Relaxed structures from a DFT study of an N vacancy near the interface of Al2O3 on GaN(0001)

They can include metastable forms and reference structures, such as a clean host or a free molecule. Learned potentials proposed many of the starting structures, and made any amorphous part.

A periodic cell (Al52Ga75H4N74O79, net moment 1 μB), relaxed in r2SCAN:
284
Lattice="11.4785 0 0 -0.4415 11.47 0 -0.3313 -0.3754 23.6772" pbc="T T T"
N 7.87 5.492 0.042
N 0.801 10.08 0.04
N 8.749 2.453 0.115
N 2.534 3.998 0.066
N 10.96 4.779 0.124
N 6.548 0.165 0.235
N 0.338 1.681 0.187
N 4.758 6.262 0.168
N 1.691 7.056 0.25
N 6.97 8.55 0.154
N 3.912 9.357 0.189
N 10.051 7.826 0.299
N 9.161 10.887 0.285
Ga 5.167 1.476 0.669
Ga 2.164 2.183 0.683
Ga 7.364 3.733 0.678
Ga 4.325 4.461 0.735
Ga 2.552 10.618 0.745
Ga 10.483 3.005 0.777
Ga 1.234 5.235 0.792
Ga 9.585 5.996 0.811
Ga 6.565 6.745 0.775
Ga 3.487 7.565 0.821
Ga 0.35 8.349 0.839
Ga 5.674 9.822 0.831
Ga 10.973 11.33 0.8
Ga 8.307 0.729 0.857
Ga 8.69 9.081 0.889
N 5.194 1.433 2.66
N 2.117 2.179 2.651
N 10.514 2.972 2.73
N 7.411 3.723 2.678
N 4.331 4.484 2.693
N 1.243 5.249 2.733
N 6.542 6.781 2.736
N 2.547 10.607 2.71
N 10.959 11.365 2.743
N 8.296 0.69 2.785
N 9.628 6.004 2.765
N 3.441 7.551 2.758
N 0.363 8.316 2.776
N 8.729 9.086 2.812
N 5.652 9.848 2.769
Ga 3.44 0.923 3.334
Ga 5.655 3.206 3.326
Ga 2.573 3.953 3.314
Ga 6.515 0.178 3.372
Ga 0.361 1.69 3.358
Ga 8.74 2.482 3.383
Ga 10.968 4.746 3.403
Ga 7.851 5.492 3.368
Ga 4.771 6.265 3.354
Ga 1.679 7.022 3.4
Ga 10.063 7.797 3.396
Ga 6.962 8.563 3.411
Ga 3.873 9.343 3.38
Ga 0.801 10.101 3.405
Ga 9.184 10.879 3.404
N 2.601 3.923 5.247
N 6.524 0.172 5.322
N 3.434 0.909 5.294
N 0.348 1.686 5.318
N 8.76 2.471 5.343
N 5.668 3.208 5.287
N 7.861 5.511 5.321
N 4.763 6.283 5.309
N 10.059 7.803 5.345
N 3.864 9.333 5.334
N 0.782 10.088 5.349
N 10.988 4.754 5.372
N 1.661 7.005 5.356
N 6.966 8.583 5.353
N 9.183 10.877 5.351
Ga 5.19 1.438 5.944
Ga 2.115 2.176 5.949
Ga 4.341 4.483 5.904
Ga 11.389 -0.093 5.992
Ga 8.292 0.681 5.972
Ga 10.529 2.975 6.001
Ga 7.417 3.732 5.963
Ga 1.322 5.183 6.017
Ga 9.627 6.018 5.976
Ga 6.533 6.789 5.954
Ga 3.42 7.543 5.966
Ga 0.343 8.298 5.989
Ga 8.742 9.088 5.982
Ga 5.63 9.861 5.967
Ga 2.543 10.611 5.974
N 4.321 4.512 7.849
N -0.093 -0.086 7.948
N 8.284 0.688 7.928
N 5.163 1.45 7.891
N 2.082 2.204 7.911
N 7.401 3.743 7.915
N 9.575 6.04 7.924
N 6.515 6.823 7.899
N 3.346 7.535 7.919
N 0.315 8.311 7.941
N 8.74 9.104 7.932
N 5.601 9.879 7.915
N 2.513 10.629 7.923
N 10.539 3.024 7.968
Ga 2.511 4.042 8.398
Ga 5.617 3.227 8.512
Ga 4.738 6.303 8.485
Ga 6.954 8.624 8.525
Ga 3.824 9.345 8.544
Ga 6.493 0.208 8.567
Ga 3.413 0.937 8.573
Ga 0.332 1.686 8.62
Ga 8.741 2.477 8.555
Ga 7.812 5.535 8.569
Ga 1.567 6.996 8.626
Ga 10.033 7.803 8.598
Ga 0.771 10.087 8.613
Ga 9.177 10.89 8.588
Ga 10.907 4.847 8.664
N 5.596 3.257 10.444
N 2.549 4.009 10.404
N 4.754 6.336 10.407
N 6.45 0.269 10.521
N 3.372 0.934 10.527
N 8.714 2.458 10.491
N 7.781 5.544 10.532
N 6.96 8.68 10.458
N 3.828 9.384 10.479
N 9.19 10.896 10.536
N 0.309 1.638 10.609
N 10.819 4.748 10.632
N 1.675 7.047 10.607
N 10.038 7.763 10.552
N 0.772 10.025 10.575
Ga 4.331 4.573 11.037
Ga 1.186 5.227 11
Ga 2.086 2.237 11.126
Ga 7.365 3.727 11.053
Ga 6.479 6.882 11.078
Ga 3.469 7.602 11.098
Ga 8.744 9.121 11.106
Ga 5.601 9.937 11.073
Ga 8.249 0.677 11.188
Ga 5.096 1.536 11.191
Ga 10.447 2.922 11.166
Ga 2.51 10.616 11.2
Ga 9.495 6.037 11.306
Ga 0.305 8.25 11.271
Ga -0.533 11.276 11.303
H 8.281 0.618 12.722
O 1.126 5.019 12.838
O 6.563 7.402 12.842
O 7.301 3.359 12.875
O 4.761 4.799 12.885
O 3.876 7.529 12.896
O 9.054 8.97 12.934
O 5.299 10.024 12.886
O 4.678 2 12.985
O 1.845 2.446 12.966
O 10.406 2.986 13.104
O -0.266 10.701 13.098
O 2.533 10.816 13.077
O 9.006 6.142 13.156
O 0.199 7.842 13.166
Al 8.119 7.682 13.676
Al 5.606 3.348 13.75
Al 0.556 3.56 13.773
Al 5.278 8.412 13.813
Al 8.728 2.912 13.896
Al 4.032 6.078 13.909
Al 0.845 6.374 13.931
Al 4.122 10.921 13.972
Al 10.554 9.193 14.085
Al 1.125 11.102 14.304
Al 2.961 2.362 14.374
O 8.672 1.339 14.757
O -0.274 5.25 14.842
O 2.435 6.203 14.752
Al 9.35 5.752 14.926
O 6.954 8.638 14.861
O 5.571 0.484 14.997
O 4.145 3.627 14.981
O 4.245 9.441 14.988
O 5.073 6.867 15.071
O 9.631 7.643 15.113
O 3.118 0.711 15.155
O 0.458 0.758 15.197
O 6.663 2.987 15.222
O 8.966 4.041 15.18
O 0.704 9.582 15.227
O 9.446 10.266 15.227
O 1.448 3.101 15.288
Al 10.177 0.522 15.372
Al 7.047 1.185 15.59
O 7.527 5.962 15.675
Al 7.962 9.655 15.942
Al 6.492 7.335 16.134
Al 7.455 4.237 16.287
Al 4.528 0.857 16.491
Al 2.452 6.522 16.489
Al 0.689 2.02 16.606
Al -0.122 5.148 16.644
O 7.259 11.104 16.564
Al 4.326 3.973 16.713
Al 4.087 9.186 16.679
O 10.363 1.538 16.801
O 0.749 6.637 16.842
O 2.63 8.228 16.854
Al 0.96 9.001 16.877
O 9.745 5.846 16.966
Al 9.597 7.629 17.035
O 7.956 8.295 17.094
O 6.166 1.46 17.207
O 3.822 2.371 17.269
O 5.909 4.528 17.363
O 3.203 5.22 17.407
O 5.336 8.072 17.361
O 10.741 8.92 17.44
O 0.132 3.635 17.48
O 4 10.78 17.471
O 8.508 3.835 17.767
Al 9.53 2.454 18.017
Al 7.142 0.368 18.079
O 1.534 1.408 18.114
O 1.545 9.832 18.457
O 8.504 1.178 18.748
Al 9.063 5.37 18.7
Al 3.301 2.314 18.958
O 9.686 7.226 19.015
Al 5.075 7.682 19.071
Al 10.279 9.326 19.121
Al 1.546 -0.029 19.181
Al 5.891 4.634 19.19
O 5.917 10.801 19.264
O -0.621 11.043 19.298
Al 0.328 3.488 19.356
O 2.158 3.678 19.374
O 10.715 4.971 19.432
Al 2.927 5.33 19.374
O 4.647 6.012 19.412
O 1.663 6.645 19.445
O 3.75 8.82 19.43
O 8.692 10.134 19.377
Al 4.104 10.659 19.372
O 10.568 2.224 19.463
O 3.399 0.598 19.601
Al 1.943 8.451 19.648
Al 9.876 0.519 19.683
O 4.82 3.261 19.667
O 7.533 5.206 19.704
Al -0.205 6.675 19.827
O 6.504 8.097 19.943
Al 7.122 9.689 19.872
O 0.111 8.509 20.085
O 1.586 -0.291 21.131
O 6.743 2.079 21.339
O 0.536 3.624 21.3
O 3.045 5.148 21.303
O 3.986 10.62 21.33
O 9.34 0.64 21.414
Al 5.248 2.932 21.548
O 5.807 4.768 21.533
O 2.043 8.641 21.471
O 3.413 2.281 21.552
O 8.966 3.855 21.579
Al 7.604 5.129 21.65
O 10.782 6.314 21.562
O 7.246 9.761 21.643
Al 3.167 0.453 21.674
O 8.023 6.918 21.73
O 4.835 7.64 21.742
Al 2.239 3.641 21.846
O 10.03 9.261 21.75
Al 0.481 9.587 21.769
Al 8.353 2.134 21.907
Al 10.612 4.513 21.92
Al 6.636 8.07 21.893
Al 4.482 5.895 21.986
Al 3.668 9 22.012
Al 8.771 10.482 22.142
Al 9.63 7.524 22.15
H -0.028 1.284 22.843
H 6.256 -0.243 22.892
H 1.359 6.713 22.907
N 3.1 0.5 23.646
N 5.273 2.856 23.643

A periodic cell (Al52Ga75H4N74O79, charge -4, net moment 1 μB), relaxed in r2SCAN:
284
Lattice="11.4785 0 0 -0.4415 11.47 0 -0.3313 -0.3754 23.6772" pbc="T T T"
N 7.877 5.494 0.013
N 0.807 10.083 0.017
N 8.751 2.452 0.09
N 2.54 3.999 0.054
N 10.966 4.782 0.102
N 4.77 6.267 0.138
N 6.979 8.552 0.138
N 6.556 0.169 0.222
N 0.342 1.677 0.157
N 1.702 7.061 0.222
N 3.925 9.365 0.18
N 10.06 7.832 0.272
N 9.169 10.884 0.273
Ga 5.173 1.481 0.671
Ga 2.165 2.178 0.677
Ga 7.37 3.736 0.677
Ga 4.336 4.466 0.724
Ga 2.557 10.623 0.749
Ga 10.489 3.001 0.761
Ga 1.239 5.241 0.785
Ga 9.591 6.002 0.802
Ga 6.573 6.746 0.774
Ga 3.497 7.567 0.812
Ga 0.359 8.351 0.831
Ga 5.687 9.825 0.836
Ga 10.982 11.332 0.803
Ga 8.315 0.729 0.856
Ga 8.702 9.078 0.894
N 5.196 1.439 2.649
N 2.118 2.171 2.622
N 10.513 2.958 2.697
N 7.412 3.726 2.661
N 4.345 4.49 2.659
N 1.245 5.252 2.704
N 9.627 6.01 2.738
N 6.554 6.781 2.724
N 3.457 7.555 2.734
N 2.551 10.611 2.7
N 10.965 11.357 2.737
N 8.3 0.683 2.774
N 0.367 8.317 2.755
N 8.74 9.079 2.811
N 5.666 9.848 2.762
Ga 3.438 0.931 3.349
Ga 5.652 3.215 3.34
Ga 2.582 3.95 3.298
Ga 6.516 0.183 3.38
Ga 0.367 1.688 3.362
Ga 8.74 2.481 3.382
Ga 10.966 4.736 3.388
Ga 7.863 5.491 3.383
Ga 4.779 6.264 3.362
Ga 1.692 7.022 3.401
Ga 10.08 7.787 3.415
Ga 6.972 8.559 3.426
Ga 3.881 9.347 3.382
Ga 0.809 10.092 3.42
Ga 9.192 10.874 3.418
N 2.621 3.906 5.181
N 6.522 0.175 5.32
N 3.432 0.917 5.296
N 0.351 1.673 5.303
N 8.737 2.454 5.324
N 5.663 3.216 5.286
N 10.96 4.72 5.305
N 7.872 5.504 5.329
N 4.779 6.284 5.297
N 1.691 7.013 5.315
N 3.882 9.353 5.318
N 10.086 7.781 5.359
N 6.982 8.577 5.362
N 0.794 10.074 5.357
N 9.19 10.862 5.359
Ga 4.303 4.488 5.941
Ga 8.292 0.671 5.983
Ga 5.184 1.449 5.956
Ga 2.113 2.218 5.985
Ga 10.516 2.957 5.995
Ga 7.408 3.725 5.979
Ga 9.663 5.977 6.003
Ga 6.54 6.776 5.975
Ga 3.438 7.553 5.97
Ga 0.389 8.261 6.022
Ga 8.771 9.063 6.003
Ga 5.642 9.863 5.978
Ga 2.555 10.621 5.988
Ga -0.513 11.372 6.005
Ga 1.319 5.151 6.073
N 8.262 0.633 7.934
N 5.158 1.464 7.903
N 2.057 2.241 7.917
N 10.416 2.854 7.926
N 7.375 3.729 7.932
N 4.275 4.542 7.856
N 6.566 6.807 7.916
N 3.513 7.666 7.89
N 5.659 9.905 7.923
N 2.534 10.653 7.936
N 9.671 5.951 7.954
N 0.409 8.236 7.976
N 8.793 9.053 7.952
N -0.517 11.337 7.954
Ga 2.073 4.444 8.348
Ga 5.543 3.275 8.51
Ga 4.743 6.299 8.477
Ga 6.985 8.61 8.523
Ga 3.881 9.403 8.548
Ga 6.482 0.222 8.578
Ga 3.372 1.005 8.56
Ga 0.336 1.683 8.587
Ga 8.685 2.424 8.556
Ga 11.047 4.629 8.645
Ga 7.873 5.511 8.568
Ga 1.797 6.905 8.637
Ga 10.119 7.725 8.61
Ga 0.801 10.041 8.605
Ga 9.193 10.864 8.579
N 4.749 6.356 10.419
N 6.435 0.282 10.547
N 3.366 0.943 10.534
N 8.69 2.441 10.509
N 5.589 3.271 10.465
N 2.563 4.006 10.52
N 7.772 5.548 10.543
N 6.967 8.686 10.465
N 3.844 9.402 10.499
N 9.187 10.894 10.535
N 0.295 1.643 10.608
N 10.048 7.757 10.578
N 0.774 10.041 10.58
N 10.764 4.739 10.714
N 1.682 7.094 10.749
Ga 1.167 5.234 10.939
Ga 7.357 3.729 11.046
Ga 4.294 4.588 11.034
Ga 2.076 2.267 11.1
Ga 6.47 6.882 11.066
Ga 3.463 7.616 11.124
Ga 8.759 9.114 11.086
Ga 5.609 9.943 11.076
Ga 8.244 0.668 11.193
Ga 5.069 1.563 11.187
Ga 10.432 2.925 11.161
Ga 2.514 10.631 11.18
Ga -0.089 -0.175 11.271
Ga 9.489 6.019 11.315
Ga 0.318 8.266 11.292
H 8.278 0.58 12.73
O 6.553 7.421 12.843
O 7.303 3.362 12.894
O 4.799 4.842 12.913
O 1.101 4.967 12.856
O 3.886 7.548 12.933
O 9.04 8.995 12.939
O 5.322 10.02 12.907
O 4.637 2.053 13.029
O 1.827 2.339 12.991
O 10.409 2.925 13.145
O -0.27 10.706 13.091
O 2.548 10.834 13.086
O 8.958 6.166 13.189
O 0.16 7.859 13.233
Al 5.612 3.399 13.749
Al 0.583 3.479 13.731
Al 8.104 7.706 13.659
Al 5.279 8.401 13.811
Al 8.741 2.922 13.892
Al 4.013 6.087 13.925
Al 0.818 6.346 13.894
Al 4.134 10.891 13.966
Al 10.55 9.204 14.064
Al 3.029 2.359 14.317
Al 1.122 11.15 14.263
O 8.65 1.356 14.772
O 2.401 6.224 14.766
O -0.33 5.329 14.866
Al 9.322 5.777 14.927
O 6.947 8.635 14.878
O 5.554 0.482 14.992
O 4.133 3.666 14.994
O 4.238 9.43 15.002
O 0.436 0.795 15.145
O 5.063 6.864 15.097
O 9.599 7.67 15.145
O 3.101 0.745 15.187
O 6.633 2.999 15.248
O 8.954 4.049 15.191
O 0.726 9.666 15.246
O 9.445 10.272 15.226
Al 10.164 0.527 15.337
O 1.431 3.134 15.301
Al 7.025 1.195 15.585
O 7.508 5.957 15.715
Al 7.968 9.65 15.944
Al 6.481 7.335 16.14
Al 7.454 4.233 16.307
Al 4.504 0.857 16.485
Al 2.4 6.498 16.508
Al 0.684 2 16.569
Al -0.176 5.094 16.629
O 7.248 11.098 16.552
Al 4.34 3.982 16.718
Al 4.058 9.163 16.683
O 10.364 1.457 16.811
O 2.572 8.223 16.859
Al 0.976 9.136 16.889
O 9.714 5.855 16.991
O 0.753 6.481 17.003
Al 9.603 7.64 17.035
O 7.957 8.31 17.119
O 6.153 1.444 17.208
O 3.832 2.382 17.28
O 5.919 4.52 17.394
O 3.241 5.24 17.418
O 5.323 8.072 17.366
O 10.773 8.917 17.444
O 0.001 3.565 17.475
O 3.985 10.77 17.458
O 8.518 3.82 17.776
Al 9.599 2.47 17.992
Al 7.162 0.376 18.068
O 1.519 1.396 18.082
O 1.569 9.878 18.469
O 8.52 1.199 18.724
Al 9.066 5.37 18.695
Al 3.326 2.335 18.969
O 9.705 7.259 19.026
Al 5.079 7.688 19.077
Al 10.273 9.303 19.134
Al 1.539 -0.001 19.191
Al 5.901 4.645 19.218
O 5.921 10.809 19.246
O 2.147 3.688 19.315
O 8.686 10.141 19.334
O -0.622 11.028 19.302
Al 0.326 3.485 19.357
O 10.724 4.977 19.416
Al 2.939 5.331 19.364
O 4.658 6.022 19.423
O 3.757 8.831 19.402
Al 4.103 10.671 19.353
O 10.586 2.207 19.48
O 1.703 6.657 19.486
O 3.406 0.616 19.58
Al 1.96 8.464 19.644
Al 9.873 0.514 19.662
O 4.818 3.273 19.67
O 7.548 5.225 19.697
Al -0.173 6.677 19.799
O 6.517 8.102 19.927
Al 7.126 9.695 19.856
O 0.141 8.513 20.068
O 1.594 -0.272 21.116
O 6.753 2.093 21.298
O 0.551 3.642 21.277
O 3.065 5.127 21.282
O 3.994 10.631 21.303
O 9.329 0.633 21.389
O 3.406 2.285 21.522
O 5.823 4.777 21.496
O 10.796 6.319 21.535
O 2.064 8.673 21.458
Al 5.256 2.934 21.558
O 8.979 3.859 21.553
O 7.254 9.767 21.622
Al 3.174 0.461 21.676
Al 7.62 5.137 21.658
O 8.035 6.928 21.709
O 4.841 7.653 21.713
O 10.031 9.268 21.701
Al 0.493 9.601 21.764
Al 8.358 2.138 21.89
Al 2.244 3.643 21.861
Al 10.622 4.521 21.914
Al 6.647 8.076 21.893
Al 4.492 5.901 21.965
Al 3.684 9.018 22.016
Al 9.645 7.529 22.131
Al 8.778 10.485 22.14
H -0.022 1.269 22.813
H 6.262 -0.239 22.878
H 1.367 6.72 22.88
N 3.111 0.5 23.624
N 5.28 2.858 23.607

A periodic cell (Al52Ga75H4N74O79, charge -3), relaxed in r2SCAN:
284
Lattice="11.4785 0 0 -0.4415 11.47 0 -0.3313 -0.3754 23.6772" pbc="T T T"
N 7.867 5.49 0.021
N 0.799 10.079 0.018
N 8.743 2.443 0.091
N 2.539 3.991 0.068
N 10.955 4.782 0.067
N 4.763 6.262 0.134
N 6.973 8.544 0.14
N 6.55 0.163 0.223
N 0.337 1.669 0.152
N 1.697 7.06 0.221
N 3.92 9.361 0.179
N 10.051 7.829 0.279
N 9.158 10.87 0.284
Ga 5.168 1.475 0.67
Ga 2.16 2.171 0.675
Ga 10.485 3.006 0.739
Ga 7.367 3.73 0.671
Ga 4.333 4.465 0.727
Ga 2.551 10.616 0.743
Ga 1.223 5.237 0.766
Ga 9.589 5.993 0.789
Ga 6.566 6.739 0.772
Ga 3.493 7.561 0.805
Ga 0.351 8.346 0.828
Ga 5.682 9.819 0.832
Ga 10.973 11.326 0.797
Ga 8.311 0.724 0.855
Ga 8.693 9.065 0.899
N 5.194 1.437 2.648
N 2.118 2.168 2.618
N 10.514 2.958 2.681
N 7.411 3.724 2.657
N 4.345 4.491 2.66
N 1.242 5.252 2.69
N 9.628 6.008 2.728
N 6.552 6.781 2.722
N 3.456 7.555 2.728
N 2.549 10.611 2.696
N 10.965 11.357 2.731
N 8.3 0.682 2.772
N 0.366 8.319 2.75
N 8.738 9.077 2.813
N 5.665 9.848 2.758
Ga 3.437 0.931 3.346
Ga 5.652 3.215 3.336
Ga 2.579 3.953 3.287
Ga 6.516 0.183 3.375
Ga 0.365 1.69 3.352
Ga 8.744 2.482 3.371
Ga 10.965 4.735 3.376
Ga 7.865 5.491 3.372
Ga 4.777 6.265 3.357
Ga 1.69 7.021 3.39
Ga 10.081 7.784 3.407
Ga 6.97 8.558 3.422
Ga 3.878 9.346 3.376
Ga 0.808 10.092 3.416
Ga 9.192 10.874 3.411
N 2.621 3.914 5.17
N 6.524 0.18 5.314
N 3.434 0.923 5.292
N 0.356 1.68 5.294
N 8.743 2.46 5.313
N 5.665 3.221 5.281
N 10.963 4.724 5.292
N 7.877 5.511 5.318
N 4.78 6.291 5.291
N 1.694 7.022 5.303
N 10.091 7.787 5.35
N 3.882 9.359 5.311
N 6.986 8.582 5.355
N 0.798 10.082 5.354
N 9.197 10.868 5.351
Ga 4.302 4.495 5.933
Ga -0.066 -0.089 6.001
Ga 8.298 0.677 5.969
Ga 5.188 1.456 5.952
Ga 2.116 2.228 5.976
Ga 10.522 2.963 5.987
Ga 7.414 3.732 5.966
Ga 9.669 5.983 5.992
Ga 6.543 6.781 5.966
Ga 3.439 7.559 5.965
Ga 0.394 8.268 6.017
Ga 8.776 9.069 5.994
Ga 5.644 9.866 5.968
Ga 2.558 10.628 5.986
Ga 1.319 5.163 6.059
N 4.273 4.553 7.849
N 8.273 0.641 7.918
N 5.167 1.475 7.902
N 2.066 2.265 7.912
N 10.429 2.864 7.92
N 7.387 3.74 7.915
N 9.685 5.962 7.941
N 6.574 6.814 7.904
N 3.517 7.673 7.887
N 8.805 9.065 7.941
N 5.664 9.907 7.91
N 2.543 10.669 7.935
N -0.062 -0.116 7.952
N 0.42 8.249 7.972
Ga 2.068 4.46 8.332
Ga 8.694 2.432 8.541
Ga 5.556 3.295 8.493
Ga 4.752 6.308 8.473
Ga 6.997 8.617 8.509
Ga 3.887 9.412 8.544
Ga 6.496 0.221 8.555
Ga 3.376 1.025 8.556
Ga 0.35 1.701 8.589
Ga 11.051 4.64 8.643
Ga 7.887 5.524 8.553
Ga 1.806 6.918 8.637
Ga 10.128 7.736 8.603
Ga 0.811 10.056 8.605
Ga 9.206 10.876 8.57
N 5.615 3.293 10.448
N 4.765 6.366 10.415
N 6.985 8.694 10.448
N 6.459 0.272 10.523
N 3.38 0.969 10.544
N 8.704 2.449 10.491
N 7.791 5.564 10.521
N 3.854 9.413 10.498
N 9.206 10.914 10.525
N 0.321 1.669 10.627
N 2.582 4.019 10.57
N 10.062 7.774 10.568
N 0.79 10.066 10.583
N 10.774 4.762 10.697
N 1.688 7.104 10.741
Ga 7.387 3.751 11.025
Ga 4.317 4.602 11.04
Ga 1.176 5.243 10.957
Ga 5.12 1.565 11.108
Ga 2.089 2.292 11.128
Ga 6.491 6.893 11.056
Ga 3.473 7.621 11.118
Ga 8.773 9.131 11.072
Ga 5.627 9.936 11.067
Ga 8.262 0.679 11.181
Ga 10.439 2.949 11.152
Ga 2.531 10.65 11.182
Ga -0.075 -0.15 11.276
Ga 9.498 6.04 11.32
Ga 0.329 8.289 11.281
H 8.26 0.593 12.717
O 6.577 7.43 12.827
O 7.358 3.42 12.882
O 4.806 4.848 12.933
O 1.08 4.982 12.873
O 3.882 7.54 12.927
O 9.052 9.04 12.924
O 5.35 9.973 12.902
O 4.773 2.073 12.964
O 1.892 2.383 13.123
O 10.418 2.937 13.111
O -0.249 10.787 13.106
O 2.587 10.906 13.09
O 8.943 6.194 13.169
O 0.186 7.945 13.218
Al 0.567 3.488 13.748
Al 5.706 3.459 13.735
Al 8.125 7.743 13.658
Al 5.305 8.351 13.814
Al 8.772 2.938 13.9
Al 3.985 6.092 13.935
Al 0.808 6.405 13.874
Al 10.558 9.271 14.042
Al 4.172 10.792 13.959
Al 3.359 2.19 14.09
Al 1.574 -0.219 14.299
O 8.656 1.359 14.753
O -0.406 5.585 14.829
O 2.383 6.223 14.782
Al 9.297 5.816 14.931
O 6.941 8.627 14.886
O 5.52 0.471 14.96
O 4.135 3.565 14.981
O 4.223 9.369 15.005
O 5.082 6.842 15.071
O 9.509 7.72 15.144
O 3.077 0.787 15.187
O 0.418 0.899 15.16
O 6.676 2.993 15.228
O 9.02 4.052 15.207
O 9.466 10.282 15.224
O 0.752 9.764 15.268
Al 10.15 0.535 15.351
O 0.808 3.449 15.512
Al 7.022 1.164 15.561
O 7.5 5.926 15.71
Al 8.004 9.608 15.95
Al 6.484 7.314 16.143
Al 7.489 4.211 16.327
Al 4.482 0.829 16.49
Al -0.146 4.825 16.452
Al 2.326 6.398 16.549
O 7.254 11.073 16.526
Al 0.534 2.008 16.658
Al 4.352 3.925 16.708
Al 4.001 9.09 16.684
O 10.289 1.347 16.891
O 2.483 8.156 16.87
Al 0.978 9.205 16.899
O 9.72 5.794 17
Al 9.603 7.57 17.044
O 0.761 6.128 17.14
O 7.952 8.277 17.143
O 6.138 1.404 17.175
O 3.818 2.346 17.298
O 5.925 4.477 17.381
O 3.291 5.195 17.419
O 5.289 8.023 17.36
O 10.801 8.844 17.431
O 3.943 10.725 17.431
O -0.235 3.473 17.67
O 8.481 3.765 17.809
Al 7.161 0.349 18.048
O 1.471 1.389 18.1
Al 9.607 2.448 18.072
O 1.572 9.888 18.486
Al 9.077 5.319 18.69
O 8.482 1.168 18.775
Al 3.306 2.327 18.981
O 9.72 7.233 19.032
Al 5.064 7.657 19.076
Al 10.261 9.249 19.12
Al 1.505 -0.005 19.21
Al 5.898 4.623 19.197
O 5.897 10.774 19.213
O 2.109 3.665 19.326
O 8.672 10.093 19.338
Al 4.077 10.648 19.332
O -0.643 10.977 19.305
Al 0.275 3.431 19.443
Al 2.924 5.299 19.356
O 4.651 5.995 19.444
O 3.743 8.807 19.396
O 1.71 6.643 19.521
O 3.388 0.604 19.583
O 10.551 2.126 19.608
O 10.648 4.921 19.612
Al 1.948 8.446 19.649
Al 9.84 0.45 19.686
O 4.806 3.263 19.676
O 7.537 5.21 19.698
Al -0.167 6.646 19.803
Al 7.101 9.671 19.846
O 6.499 8.075 19.93
O 0.137 8.501 20.074
O 1.572 -0.268 21.129
O 6.729 2.059 21.32
O 0.552 3.595 21.328
O 3.056 5.102 21.292
O 3.984 10.618 21.297
O 9.291 0.587 21.416
O 3.403 2.27 21.532
O 5.815 4.758 21.519
O 2.054 8.675 21.465
Al 5.247 2.925 21.558
O 8.944 3.841 21.574
Al 7.606 5.122 21.648
O 10.833 6.355 21.574
O 7.229 9.745 21.619
Al 3.168 0.447 21.668
O 8.034 6.914 21.714
O 4.83 7.641 21.721
O 10.02 9.258 21.717
Al 10.602 4.534 21.84
Al 0.477 9.591 21.754
Al 8.344 2.113 21.883
Al 2.244 3.626 21.875
Al 6.637 8.055 21.886
Al 4.483 5.886 21.954
Al 3.676 9.009 22.013
Al 9.642 7.522 22.136
Al 8.75 10.452 22.152
H -0.021 1.263 22.808
H 6.258 -0.24 22.879
H 1.352 6.722 22.879
N 3.106 0.493 23.626
N 5.272 2.851 23.62
